Relaxed point defects in HfSSe2 (P21/m)

Each is one defect in a periodic cell, named by the atoms that it adds and removes. Nearby atoms may have rearranged, and its site needn't be the most stable one. Unless it was free, the lattice is the bulk crystal's, which may come from another functional.

Hf in place of one Se atom (Hf13S12Se23, charge -2), loosely relaxed in r2SCAN+rVV10:
48
Lattice="4.0031 0 9.2505 10.5045 0 0.0036 0 11.0134 0" pbc="T T T"
Se 3.741 0.928 1.589
Se 10.357 0.909 1.59
Se 2.133 4.491 1.65
Se 4.554 4.6 1.643
Se 7.397 4.57 1.631
Se 9.817 4.64 1.564
Se 9.819 8.235 1.572
Se 2.135 8.308 1.647
Se 7.403 8.251 1.62
Se 7.284 0.921 1.718
Se 4.554 8.285 1.663
Hf 8.7 2.652 3.085
Hf 8.693 10.205 3.088
Hf 3.341 6.42 3.289
Hf 8.603 6.429 3.298
Hf 3.355 2.825 3.409
Hf 3.338 10.027 3.408
S 5.919 2.746 4.171
S 11.267 2.736 4.21
S 11.214 6.413 4.24
S 5.903 10.097 4.187
S 11.269 10.116 4.211
S 5.959 6.438 4.261
S 8.645 0.921 4.967
S 8.572 4.511 4.996
S 8.584 8.34 4.997
S 3.297 0.924 5.095
S 3.348 4.65 5.129
S 3.334 8.196 5.127
Hf 5.894 0.926 5.928
Hf 5.955 4.538 6.033
Hf 11.175 0.917 6.113
Hf 11.149 4.536 6.062
Hf 5.948 8.324 6.055
Hf 11.166 8.307 6.051
Se 4.515 2.683 7.576
Se 7.275 2.699 7.597
Se 9.876 2.741 7.633
Se 12.399 6.438 7.633
Se 7.199 6.463 7.606
Se 4.493 10.11 7.573
Se 9.91 10.084 7.641
Se 7.266 10.231 7.585
Se 12.371 2.781 7.672
Se 4.764 6.385 7.701
Se 9.964 6.405 7.685
Se 12.39 10.081 7.675
Hf 5.716 0.911 9.08

Hf in place of one Se atom (Hf13S12Se23, charge +3, atomic moments summing to 0.6 μB), loosely relaxed in r2SCAN+rVV10:
48
Lattice="4.0031 0 9.2505 10.5045 0 0.0036 0 11.0134 0" pbc="T T T"
Hf 1.674 0.947 0.04
Se 3.746 0.916 1.565
Se 7.501 0.913 1.607
Se 10.153 0.938 1.638
Se 2.115 4.471 1.608
Se 4.51 4.572 1.628
Se 7.397 4.578 1.623
Se 9.79 4.619 1.561
Se 2.121 8.336 1.62
Se 4.52 8.274 1.621
Se 7.4 8.261 1.628
Se 9.794 8.25 1.563
Hf 8.662 2.754 3.199
Hf 3.304 6.426 3.241
Hf 8.612 6.425 3.246
Hf 8.671 10.099 3.207
Hf 3.318 2.851 3.408
Hf 3.329 9.986 3.403
S 5.959 6.426 4.136
S 5.943 2.751 4.162
S 11.246 2.757 4.197
S 11.212 6.419 4.188
S 5.951 10.087 4.158
S 11.258 10.095 4.194
S 8.608 0.926 5.025
S 3.325 0.915 5.099
S 8.562 4.566 5.053
S 3.358 4.665 5.125
S 3.359 8.177 5.133
S 8.573 8.285 5.054
Hf 5.924 0.906 5.857
Hf 5.973 4.662 5.913
Hf 5.985 8.189 5.923
Hf 11.183 0.914 6
Hf 11.174 4.601 6.014
Hf 11.178 8.238 6.009
Se 12.397 6.344 7.648
Se 7.193 6.353 7.595
Se 4.609 10.19 7.631
Se 9.936 10.213 7.623
Se 7.156 2.632 7.653
Se 12.386 2.648 7.654
Se 4.651 2.841 7.706
Se 9.983 2.868 7.72
Se 4.8 6.502 7.659
Se 10.01 6.515 7.709
Se 12.335 9.976 7.737
Se 7.113 10.065 7.726

Hf in place of one Se atom (Hf13S12Se23, charge +1, atomic moments summing to 0.7 μB), relaxed in r2SCAN+rVV10:
48
Lattice="4.0031 0 9.2505 10.5045 0 0.0036 0 11.0134 0" pbc="T T T"
Se 9.788 4.633 1.547
Se 3.786 0.921 1.588
Se 10.334 0.93 1.634
Se 2.119 4.475 1.629
Se 4.515 4.581 1.627
Se 7.395 4.558 1.624
Se 7.396 8.248 1.631
Se 2.124 8.321 1.648
Se 4.524 8.291 1.639
Se 9.79 8.257 1.551
Se 7.315 0.912 1.714
Hf 8.674 2.673 3.118
Hf 8.668 10.176 3.126
Hf 3.318 6.42 3.261
Hf 8.608 6.421 3.27
Hf 3.325 2.826 3.406
Hf 3.326 10.02 3.407
S 5.922 2.735 4.172
S 11.259 2.747 4.206
S 5.956 6.422 4.18
S 11.21 6.418 4.216
S 5.922 10.115 4.181
S 11.258 10.101 4.208
S 8.631 0.922 5.006
S 8.568 4.528 5.015
S 8.572 8.319 5.017
S 3.308 0.919 5.11
S 3.351 4.657 5.124
S 3.35 8.189 5.126
Hf 5.914 0.924 5.912
Hf 5.966 4.598 5.95
Hf 5.972 8.244 5.949
Hf 11.165 4.569 6.032
Hf 11.17 8.271 6.026
Hf 11.179 0.919 6.05
Se 7.208 2.703 7.642
Se 4.572 2.764 7.634
Se 7.197 6.419 7.568
Se 12.399 6.414 7.625
Se 4.592 10.117 7.641
Se 9.917 2.747 7.665
Se 12.389 2.747 7.687
Se 4.802 6.436 7.663
Se 10.003 6.435 7.699
Se 7.201 10.138 7.652
Se 9.925 10.118 7.662
Se 12.388 10.09 7.687
Hf 5.693 0.955 9.231

Hf in place of one Se atom (Hf13S12Se23, charge -1, atomic moments summing to 0.8 μB), loosely relaxed in r2SCAN+rVV10:
48
Lattice="4.0031 0 9.2505 10.5045 0 0.0036 0 11.0134 0" pbc="T T T"
Se 3.755 0.927 1.587
Se 10.359 0.909 1.598
Se 2.129 4.486 1.645
Se 4.538 4.594 1.638
Se 7.399 4.563 1.634
Se 9.806 4.641 1.556
Se 7.405 8.248 1.622
Se 9.808 8.238 1.564
Se 2.136 8.311 1.648
Se 7.296 0.922 1.722
Se 4.543 8.287 1.658
Hf 8.701 2.654 3.093
Hf 8.692 10.198 3.094
Hf 3.333 6.421 3.284
Hf 8.604 6.425 3.295
Hf 3.343 2.824 3.409
Hf 3.336 10.027 3.409
S 11.265 2.736 4.211
S 5.91 2.751 4.178
S 5.955 6.431 4.24
S 11.21 6.416 4.236
S 5.907 10.105 4.181
S 11.264 10.107 4.209
S 8.645 0.919 4.973
S 8.573 4.514 5.004
S 8.575 8.337 5.003
S 3.299 0.922 5.097
S 3.345 4.654 5.13
S 3.339 8.195 5.127
Hf 5.897 0.923 5.919
Hf 5.956 4.561 6.013
Hf 5.956 8.307 6.027
Hf 11.163 8.3 6.047
Hf 11.173 0.91 6.097
Hf 11.155 4.544 6.052
Se 4.523 2.711 7.587
Se 7.258 2.692 7.608
Se 9.888 2.73 7.644
Se 12.395 6.439 7.631
Se 7.197 6.46 7.601
Se 4.517 10.122 7.584
Se 7.264 10.213 7.592
Se 12.378 2.768 7.683
Se 4.776 6.401 7.693
Se 9.977 6.403 7.694
Se 9.907 10.085 7.655
Se 12.394 10.091 7.671
Hf 5.717 0.923 9.114

Hf in place of one S atom (Hf13S11Se24, charge +2), loosely relaxed in r2SCAN+rVV10:
48
Lattice="4.0031 0 9.2505 10.5045 0 0.0036 0 11.0134 0" pbc="T T T"
Se 4.589 0.925 1.531
Se 7.377 0.917 1.468
Se 4.536 4.61 1.509
Se 7.362 8.192 1.546
Se 4.53 8.25 1.503
Se 2.125 4.552 1.64
Se 7.374 4.633 1.55
Se 9.801 4.57 1.564
Se 2.115 8.292 1.65
Se 9.791 8.284 1.554
Se 2.18 0.917 1.653
Se 9.803 0.91 1.673
Hf 8.459 2.782 3.141
Hf 8.436 10.054 3.131
Hf 3.454 2.757 3.201
Hf 3.369 6.425 3.212
Hf 8.617 6.422 3.234
Hf 3.456 10.095 3.194
S 5.939 2.8 4.089
S 6.018 6.422 4.135
S 5.935 10.039 4.086
S 11.26 6.434 4.164
S 11.582 2.51 4.49
S 11.616 10.351 4.499
S 8.39 0.908 4.88
S 8.653 4.535 4.992
S 3.397 4.615 5.03
S 3.404 8.234 5.029
S 8.656 8.316 4.984
Hf 5.895 0.913 5.795
Hf 5.971 4.613 5.936
Hf 5.973 8.234 5.94
Hf 11.294 4.607 5.956
Hf 11.305 8.256 5.959
Hf 2.769 0.917 6.069
Hf 10.447 0.921 6.233
Se 4.595 2.758 7.526
Se 7.238 6.425 7.545
Se 4.603 10.074 7.535
Se 7.021 2.684 7.574
Se 10.08 6.426 7.607
Se 12.48 6.435 7.589
Se 7.029 10.172 7.577
Se 9.851 2.931 7.729
Se 4.843 6.415 7.67
Se 9.856 9.929 7.713
Se 12.358 2.73 7.8
Se 12.368 10.142 7.81

Hf in place of one S atom (Hf13S11Se24, charge +4, atomic moments summing to 1.2 μB), loosely relaxed in r2SCAN+rVV10:
48
Lattice="4.0031 0 9.2505 10.5045 0 0.0036 0 11.0134 0" pbc="T T T"
Se 4.491 0.966 1.44
Se 4.538 8.137 1.411
Se 9.732 0.97 1.538
Se 9.758 4.631 1.543
Se 2.101 4.521 1.625
Se 4.511 4.549 1.559
Se 7.357 4.591 1.627
Se 2.075 8.114 1.55
Se 9.767 8.295 1.551
Se 7.304 0.913 1.747
Se 2.055 0.969 1.681
Se 7.336 8.285 1.7
Hf 3.346 10.014 2.855
Hf 3.334 2.789 3.241
Hf 8.59 2.817 3.236
Hf 3.332 6.343 3.196
Hf 8.642 10.112 3.191
Hf 8.589 6.421 3.253
S 5.89 2.753 4.205
S 11.216 2.753 4.206
S 5.947 6.438 4.152
S 11.195 6.45 4.169
S 5.531 10.248 4.381
S 11.572 10.233 4.38
S 8.564 0.93 5.043
S 8.583 8.339 5.019
S 3.319 4.576 5.06
S 8.576 4.605 5.063
S 3.315 8.099 5.109
Hf 3.299 10.4 5.77
Hf 5.945 4.626 5.978
Hf 11.177 4.62 5.993
Hf 5.955 8.179 5.973
Hf 11.144 8.183 6.016
Hf 6.173 1.094 6.063
Hf 10.922 1.078 6.064
Se 12.438 2.751 7.543
Se 7.166 6.418 7.611
Se 7.13 10.046 7.561
Se 9.962 10.088 7.618
Se 4.808 2.791 7.689
Se 7.233 2.874 7.669
Se 9.98 6.426 7.682
Se 12.382 6.432 7.658
Se 4.764 6.461 7.673
Se 10.028 2.866 7.817
Se 12.335 10.134 7.899
Se 4.768 10.176 7.892

Hf in place of one S atom (Hf13S11Se24, charge +6), relaxed in r2SCAN+rVV10:
48
Lattice="4.0031 0 9.2505 10.5045 0 0.0036 0 11.0134 0" pbc="T T T"
Se 4.519 0.994 1.412
Se 4.524 8.218 1.376
Se 9.722 0.966 1.504
Se 9.731 4.635 1.534
Se 4.531 4.658 1.506
Se 9.754 8.229 1.505
Se 2.121 4.636 1.561
Se 7.334 4.619 1.61
Se 2.068 8.151 1.599
Se 7.295 0.834 1.748
Se 2.084 0.986 1.685
Se 7.313 8.261 1.786
Hf 3.364 10.041 2.867
Hf 3.371 2.902 3.115
Hf 8.733 10.048 3.137
Hf 8.531 2.82 3.161
Hf 3.347 6.402 3.217
Hf 8.572 6.411 3.279
S 11.229 2.836 4.03
S 11.163 6.529 4.106
S 5.915 6.505 4.174
S 5.859 2.785 4.255
S 11.606 10.274 4.392
S 5.143 10.515 4.629
S 8.374 0.875 4.973
S 3.306 4.582 5.043
S 8.581 4.571 5.043
S 8.566 8.365 5.033
S 3.249 8.174 5.15
Hf 10.633 1.173 5.71
Hf 11.21 4.697 5.786
Hf 5.968 4.677 5.987
Hf 5.828 8.237 6.004
Hf 11.068 8.124 6.065
Hf 3.02 10.455 6.147
Hf 6.155 1.175 6.248
Se 12.871 1.93 7.207
Se 12.38 6.159 7.615
Se 7.15 6.487 7.59
Se 7.081 10.038 7.6
Se 10.095 10.244 7.593
Se 10.654 2.818 7.747
Se 7.412 2.958 7.652
Se 9.991 6.349 7.701
Se 4.755 6.519 7.707
Se 4.993 2.938 7.852
Se 4.755 10.268 8.101
Se 12.249 9.432 8.159

Hf in place of one S atom (Hf13S11Se24, charge +3, atomic moments summing to 0.5 μB), relaxed in r2SCAN+rVV10:
48
Lattice="4.0031 0 9.2505 10.5045 0 0.0036 0 11.0134 0" pbc="T T T"
Se 4.55 8.123 1.433
Se 4.501 0.964 1.461
Se 9.749 0.958 1.532
Se 2.087 8.109 1.52
Se 2.106 4.523 1.635
Se 4.512 4.542 1.577
Se 7.363 4.592 1.641
Se 9.764 4.625 1.567
Se 9.792 8.29 1.557
Se 7.321 0.907 1.726
Se 2.067 0.983 1.664
Se 7.35 8.293 1.679
Hf 3.337 10.012 2.869
Hf 8.591 2.795 3.242
Hf 3.334 6.356 3.205
Hf 8.655 10.109 3.193
Hf 3.339 2.775 3.259
Hf 8.591 6.437 3.257
S 5.899 2.745 4.216
S 11.213 2.732 4.232
S 5.95 6.455 4.174
S 11.197 6.459 4.179
S 5.546 10.234 4.317
S 11.553 10.241 4.334
S 8.549 0.91 5.044
S 8.583 8.342 5.022
S 3.32 4.576 5.065
S 8.576 4.603 5.056
S 3.312 8.126 5.085
Hf 3.309 10.443 5.77
Hf 5.943 4.621 5.98
Hf 11.18 4.621 5.99
Hf 5.953 8.241 5.989
Hf 11.149 8.226 6.015
Hf 6.144 1.032 6.065
Hf 10.89 1.016 6.092
Se 12.427 2.748 7.539
Se 7.161 6.43 7.608
Se 7.156 10.062 7.611
Se 9.922 10.056 7.637
Se 4.794 2.775 7.68
Se 7.217 2.854 7.661
Se 9.979 6.437 7.665
Se 4.761 6.477 7.658
Se 12.381 6.453 7.65
Se 10.016 2.862 7.812
Se 4.738 10.172 7.869
Se 12.345 10.16 7.869

Hf in place of one S atom (Hf13S11Se24, charge +1, atomic moments summing to 0.7 μB), loosely relaxed in r2SCAN+rVV10:
48
Lattice="4.0031 0 9.2505 10.5045 0 0.0036 0 11.0134 0" pbc="T T T"
Se 7.406 0.912 1.437
Se 4.546 4.62 1.528
Se 7.358 8.194 1.544
Se 4.528 8.264 1.514
Se 9.788 8.299 1.549
Se 2.204 0.904 1.594
Se 4.615 0.932 1.578
Se 2.121 4.543 1.643
Se 7.369 4.609 1.558
Se 9.808 4.567 1.572
Se 9.821 0.915 1.702
Se 2.111 8.284 1.651
Hf 8.438 10.061 3.142
Hf 3.444 2.748 3.203
Hf 8.472 2.772 3.164
Hf 3.363 6.427 3.221
Hf 8.613 6.421 3.221
Hf 3.448 10.102 3.205
S 5.941 2.776 4.109
S 6.011 6.422 4.142
S 5.937 10.057 4.093
S 11.255 6.444 4.176
S 11.542 2.522 4.462
S 11.593 10.357 4.482
S 8.408 0.899 4.905
S 8.649 4.548 4.988
S 3.393 4.605 5.027
S 3.393 8.234 5.025
S 8.649 8.301 4.97
Hf 5.936 0.898 5.867
Hf 5.976 4.599 5.94
Hf 5.969 8.256 5.948
Hf 11.279 4.591 5.957
Hf 11.277 8.286 5.98
Hf 2.784 0.942 6.053
Hf 10.467 0.897 6.301
Se 4.616 2.751 7.532
Se 7.234 6.423 7.539
Se 4.574 10.127 7.465
Se 7.092 2.708 7.557
Se 10.074 6.416 7.614
Se 12.473 6.444 7.578
Se 7.099 10.103 7.57
Se 12.392 2.747 7.738
Se 9.796 2.918 7.735
Se 4.838 6.423 7.668
Se 9.735 9.908 7.698
Se 12.371 10.158 7.75

Hf in place of one S atom (Hf13S11Se24, charge +5, atomic moments summing to 0.7 μB), relaxed in r2SCAN+rVV10:
48
Lattice="4.0031 0 9.2505 10.5045 0 0.0036 0 11.0134 0" pbc="T T T"
Se 4.503 0.978 1.418
Se 4.54 8.153 1.411
Se 9.738 0.95 1.522
Se 4.515 4.602 1.499
Se 9.749 4.629 1.534
Se 2.069 8.138 1.547
Se 9.77 8.284 1.528
Se 2.092 4.597 1.569
Se 7.352 4.601 1.642
Se 7.302 0.907 1.747
Se 2.058 1.006 1.672
Se 7.329 8.29 1.695
Hf 3.341 10.033 2.828
Hf 3.333 2.879 3.137
Hf 8.595 2.812 3.217
Hf 3.334 6.366 3.181
Hf 8.655 10.093 3.156
Hf 8.591 6.428 3.252
S 5.848 2.733 4.22
S 11.224 2.733 4.198
S 5.943 6.466 4.16
S 11.198 6.464 4.165
S 5.408 10.342 4.418
S 11.655 10.286 4.396
S 8.552 0.917 5.029
S 3.321 4.576 5.029
S 8.578 4.599 5.046
S 8.579 8.356 5.018
S 3.311 8.059 5.149
Hf 3.273 10.309 5.866
Hf 5.944 4.623 5.967
Hf 11.191 4.606 5.966
Hf 5.949 8.19 6
Hf 11.131 8.164 6.039
Hf 10.846 1.034 6.076
Hf 6.241 1.079 6.104
Se 12.505 2.693 7.458
Se 7.167 6.421 7.604
Se 7.125 10.034 7.615
Se 9.929 10.058 7.632
Se 4.844 2.776 7.718
Se 7.276 2.896 7.661
Se 4.767 6.45 7.67
Se 9.974 6.41 7.673
Se 12.375 6.388 7.66
Se 10.101 2.858 7.843
Se 12.297 10.069 7.982
Se 4.76 10.164 7.982

Hf in place of one S atom (Hf13S11Se24, charge -1, atomic moments summing to 0.7 μB), loosely relaxed in r2SCAN+rVV10:
48
Lattice="4.0031 0 9.2505 10.5045 0 0.0036 0 11.0134 0" pbc="T T T"
Se 4.544 0.948 1.488
Se 7.351 0.96 1.533
Se 9.825 4.628 1.546
Se 9.776 0.908 1.563
Se 2.119 4.551 1.627
Se 4.555 4.611 1.575
Se 7.376 4.602 1.562
Se 7.308 8.22 1.578
Se 4.601 8.253 1.574
Se 9.855 8.327 1.641
Se 2.129 0.928 1.68
Se 2.076 8.284 1.659
Hf 3.404 2.758 3.223
Hf 8.591 2.795 3.173
Hf 3.347 6.435 3.234
Hf 8.601 6.445 3.208
Hf 3.443 10.113 3.177
Hf 8.434 10.089 3.151
S 5.973 2.749 4.1
S 11.201 2.707 4.241
S 5.978 6.408 4.172
S 11.231 6.445 4.199
S 5.922 10.116 4.16
S 11.617 10.359 4.479
S 8.52 0.914 4.922
S 3.331 4.578 5.015
S 8.584 4.614 4.991
S 3.396 8.253 5.046
S 8.63 8.32 4.986
Hf 5.949 4.525 5.947
Hf 6.144 0.964 5.979
Hf 11.138 4.557 5.985
Hf 5.983 8.252 5.957
Hf 11.283 8.297 5.984
Hf 3.031 0.626 6.055
Hf 10.677 1.035 6.264
Se 4.555 2.523 7.253
Se 12.301 2.599 7.527
Se 7.214 2.851 7.631
Se 7.192 6.437 7.557
Se 12.427 6.383 7.587
Se 10.035 6.474 7.631
Se 4.694 10.004 7.621
Se 7.186 10.115 7.599
Se 9.616 2.97 7.686
Se 4.805 6.341 7.656
Se 9.845 9.999 7.682
Se 12.41 10.064 7.792

Se in place of one Hf atom (Hf11S12Se25, charge +2), loosely relaxed in r2SCAN+rVV10:
48
Lattice="4.0031 0 9.2505 10.5045 0 0.0036 0 11.0134 0" pbc="T T T"
Se 2.115 0.924 1.576
Se 4.509 0.922 1.588
Se 7.326 0.913 1.59
Se 9.719 0.925 1.613
Se 2.108 4.615 1.584
Se 4.513 4.625 1.597
Se 9.744 4.551 1.601
Se 2.101 8.223 1.588
Se 4.509 8.223 1.604
Se 9.74 8.297 1.6
Se 7.345 4.59 1.679
Se 7.342 8.252 1.67
Hf 3.335 2.806 3.187
Hf 3.318 10.053 3.177
Hf 8.51 2.713 3.296
Hf 3.316 6.42 3.274
Hf 8.553 6.423 3.263
Hf 8.511 10.132 3.281
S 11.214 2.726 4.113
S 11.169 6.415 4.116
S 11.213 10.132 4.085
S 5.89 2.732 4.223
S 5.918 6.422 4.208
S 5.889 10.118 4.216
S 3.305 0.913 5.003
S 8.525 0.91 5.091
S 3.288 4.576 5.06
S 8.578 4.591 5.068
S 3.289 8.276 5.052
S 8.575 8.261 5.059
Se 11.586 0.952 5.698
Hf 11.184 8.267 5.817
Hf 11.161 4.609 5.869
Hf 5.92 4.591 6.013
Hf 5.924 8.26 6
Hf 6.032 0.91 6.076
Se 12.265 2.803 7.606
Se 7.167 6.427 7.589
Se 12.387 6.42 7.558
Se 4.765 2.773 7.688
Se 7.162 2.781 7.654
Se 4.785 6.437 7.737
Se 12.256 9.97 7.651
Se 4.762 10.061 7.693
Se 7.146 10.057 7.682
Se 9.987 3.313 7.886
Se 10.08 6.481 7.923
Se 9.999 9.476 7.89

Se in place of one Hf atom (Hf11S12Se25, charge -2), loosely relaxed in r2SCAN+rVV10:
48
Lattice="4.0031 0 9.2505 10.5045 0 0.0036 0 11.0134 0" pbc="T T T"
Se 4.494 0.883 1.472
Se 7.321 0.945 1.602
Se 9.717 0.881 1.565
Se 2.128 4.605 1.585
Se 9.772 4.561 1.628
Se 7.372 4.656 1.632
Se 4.502 8.209 1.58
Se 2.104 8.281 1.621
Se 2.102 0.935 1.654
Se 4.53 4.604 1.664
Se 9.755 8.205 1.653
Se 7.356 8.266 1.652
Hf 3.355 2.741 3.257
Hf 8.548 2.733 3.268
Hf 3.304 6.415 3.279
Hf 8.568 6.426 3.303
Hf 3.341 10.11 3.254
Hf 8.529 10.099 3.274
S 5.944 2.827 4.143
S 11.204 2.788 4.144
S 5.929 10.017 4.138
S 5.933 6.423 4.209
S 11.189 6.415 4.202
S 11.172 10.06 4.154
S 3.531 0.916 4.942
S 8.36 0.919 4.962
S 3.294 4.571 5.055
S 8.526 4.585 5.073
S 3.346 8.255 5.053
S 8.566 8.275 5.077
Hf 5.941 0.917 5.906
Se 11.196 0.926 6.008
Hf 11.048 4.539 5.959
Hf 5.898 4.572 6.001
Hf 5.96 8.278 6.001
Hf 11.315 8.298 5.953
Se 12 2.584 7.629
Se 7.101 2.698 7.627
Se 4.659 2.778 7.586
Se 12.358 6.146 7.602
Se 7.145 6.381 7.627
Se 7.221 10.071 7.564
Se 4.777 10.171 7.637
Se 10.412 10.282 7.649
Se 4.744 6.471 7.666
Se 10.048 6.709 7.652
Se 12.635 9.501 7.93
Se 9.782 3.334 7.997

Se in place of one Hf atom (Hf11S12Se25, charge +1, atomic moments summing to 0.7 μB), loosely relaxed in r2SCAN+rVV10:
48
Lattice="4.0031 0 9.2505 10.5045 0 0.0036 0 11.0134 0" pbc="T T T"
Se 2.102 0.916 1.572
Se 4.498 0.92 1.599
Se 7.333 0.908 1.571
Se 9.729 0.916 1.628
Se 2.081 4.614 1.612
Se 4.487 4.612 1.569
Se 9.732 4.565 1.597
Se 2.083 8.226 1.607
Se 4.491 8.244 1.582
Se 7.341 8.253 1.641
Se 9.741 8.292 1.615
Se 7.334 4.59 1.666
Hf 3.309 2.798 3.2
Hf 3.301 10.055 3.2
Hf 8.514 2.708 3.296
Hf 3.309 6.424 3.28
Hf 8.549 6.422 3.272
Hf 8.51 10.131 3.291
S 5.884 2.747 4.193
S 11.217 2.746 4.163
S 5.915 6.421 4.194
S 11.161 6.425 4.175
S 5.882 10.093 4.187
S 11.219 10.117 4.164
S 3.387 0.914 4.989
S 8.474 0.909 5.057
S 3.296 4.581 5.061
S 8.553 4.584 5.066
S 3.289 8.269 5.063
S 8.548 8.264 5.066
Se 11.667 0.942 5.832
Hf 11.143 4.594 5.948
Hf 11.155 8.267 5.945
Hf 6.011 0.906 6.018
Hf 5.917 4.583 5.994
Hf 5.915 8.263 5.988
Se 7.19 2.764 7.595
Se 12.368 2.763 7.595
Se 7.139 6.438 7.603
Se 12.373 6.432 7.612
Se 7.173 10.097 7.627
Se 12.349 10.115 7.619
Se 4.792 2.737 7.706
Se 4.751 6.407 7.692
Se 4.772 10.066 7.702
Se 10.026 2.993 7.847
Se 10.002 6.411 7.755
Se 10.02 9.82 7.837

Se in place of one Hf atom (Hf11S12Se25, charge -1, atomic moments summing to 0.7 μB), relaxed in r2SCAN+rVV10:
48
Lattice="4.0031 0 9.2505 10.5045 0 0.0036 0 11.0134 0" pbc="T T T"
Se 4.506 0.891 1.507
Se 2.114 0.932 1.648
Se 7.33 0.931 1.601
Se 9.724 0.892 1.575
Se 2.125 4.608 1.612
Se 4.525 4.608 1.625
Se 7.38 4.629 1.628
Se 9.779 4.569 1.632
Se 4.487 8.225 1.572
Se 7.347 8.247 1.648
Se 9.745 8.217 1.616
Se 2.089 8.276 1.652
Hf 8.54 2.735 3.267
Hf 3.371 2.75 3.251
Hf 3.313 6.424 3.29
Hf 8.571 6.421 3.303
Hf 3.35 10.105 3.258
Hf 8.521 10.095 3.263
S 11.197 2.75 4.161
S 5.944 2.802 4.157
S 5.934 6.422 4.202
S 11.188 6.418 4.214
S 5.932 10.042 4.155
S 11.177 10.089 4.16
S 3.49 0.924 4.973
S 8.399 0.912 4.984
S 3.3 4.574 5.062
S 8.547 4.58 5.078
S 3.325 8.264 5.07
S 8.566 8.271 5.075
Hf 5.94 0.915 5.943
Se 11.208 0.914 5.861
Hf 5.916 4.579 6
Hf 11.102 4.562 6.006
Hf 5.942 8.267 5.997
Hf 11.254 8.28 6.001
Se 12.197 2.606 7.565
Se 7.145 2.7 7.597
Se 4.715 2.798 7.642
Se 12.378 6.233 7.629
Se 7.145 6.376 7.629
Se 7.168 10.047 7.618
Se 4.741 10.164 7.62
Se 10.193 10.263 7.59
Se 4.748 6.478 7.676
Se 10.022 6.624 7.68
Se 9.901 3.144 7.931
Se 12.5 9.711 7.866

S in place of one Hf atom (Hf11S13Se24, charge +2), loosely relaxed in r2SCAN+rVV10:
48
Lattice="4.0031 0 9.2505 10.5045 0 0.0036 0 11.0134 0" pbc="T T T"
Se 2.108 0.936 1.558
Se 4.502 0.913 1.595
Se 7.313 0.914 1.589
Se 9.704 0.921 1.619
Se 9.754 4.528 1.633
Se 2.111 4.62 1.588
Se 4.518 4.615 1.603
Se 2.103 8.22 1.577
Se 4.512 8.224 1.609
Se 9.746 8.298 1.619
Se 7.354 4.603 1.678
Se 7.349 8.252 1.669
Hf 3.336 2.805 3.183
Hf 3.295 10.05 3.166
Hf 8.482 2.701 3.307
Hf 3.312 6.422 3.283
Hf 8.558 6.424 3.28
Hf 8.503 10.138 3.291
S 11.214 2.687 4.135
S 11.169 6.41 4.137
S 11.202 10.163 4.076
S 5.876 2.722 4.226
S 5.914 6.421 4.215
S 5.866 10.135 4.227
S 3.207 0.905 5.003
S 8.53 0.91 5.1
S 3.278 4.573 5.062
S 8.578 4.582 5.076
S 3.281 8.283 5.05
S 8.57 8.269 5.068
S 11.65 1.014 5.518
Hf 11.185 8.292 5.834
Hf 11.155 4.623 5.925
Hf 5.919 4.583 6.018
Hf 5.922 8.264 6.003
Hf 6.084 0.916 6.083
Se 12.266 2.74 7.538
Se 7.163 6.424 7.587
Se 12.386 6.432 7.586
Se 12.277 9.964 7.628
Se 4.77 2.763 7.688
Se 7.172 2.789 7.67
Se 4.781 6.435 7.732
Se 7.163 10.046 7.682
Se 4.778 10.084 7.694
Se 10.008 3.217 7.879
Se 10.075 6.494 7.912
Se 10.032 9.539 7.888

S in place of one Hf atom (Hf11S13Se24, charge -2), loosely relaxed in r2SCAN+rVV10:
48
Lattice="4.0031 0 9.2505 10.5045 0 0.0036 0 11.0134 0" pbc="T T T"
Se 4.509 0.892 1.434
Se 9.749 0.885 1.54
Se 9.799 4.549 1.602
Se 2.139 4.622 1.616
Se 4.536 4.606 1.63
Se 7.405 4.635 1.643
Se 4.52 8.184 1.602
Se 9.789 8.215 1.574
Se 2.126 8.295 1.642
Se 2.122 0.941 1.714
Se 7.348 0.939 1.667
Se 7.396 8.275 1.666
Hf 8.61 2.731 3.297
Hf 3.385 2.752 3.263
Hf 3.317 6.427 3.307
Hf 8.614 6.424 3.28
Hf 3.391 10.101 3.262
Hf 8.606 10.122 3.297
S 5.999 2.838 4.141
S 5.994 10.007 4.145
S 11.212 2.763 4.21
S 5.961 6.421 4.207
S 11.209 6.425 4.205
S 11.212 10.074 4.214
S 3.69 0.924 4.891
S 8.491 0.912 5.025
S 3.326 4.576 5.076
S 8.571 4.588 5.067
S 3.332 8.275 5.082
S 8.567 8.258 5.065
Hf 6.031 0.917 5.903
Hf 11.127 4.536 5.969
Hf 5.947 4.571 5.995
Hf 5.938 8.268 5.999
Hf 11.121 8.298 5.983
S 11.607 0.882 6.07
Se 12.198 2.573 7.541
Se 9.919 6.409 7.504
Se 4.765 2.743 7.624
Se 7.193 2.733 7.6
Se 4.697 6.396 7.593
Se 4.739 10.081 7.614
Se 7.171 10.124 7.623
Se 12.167 10.273 7.566
Se 7.096 6.44 7.712
Se 12.29 6.436 7.715
Se 9.95 3.124 7.977
Se 9.912 9.686 7.958
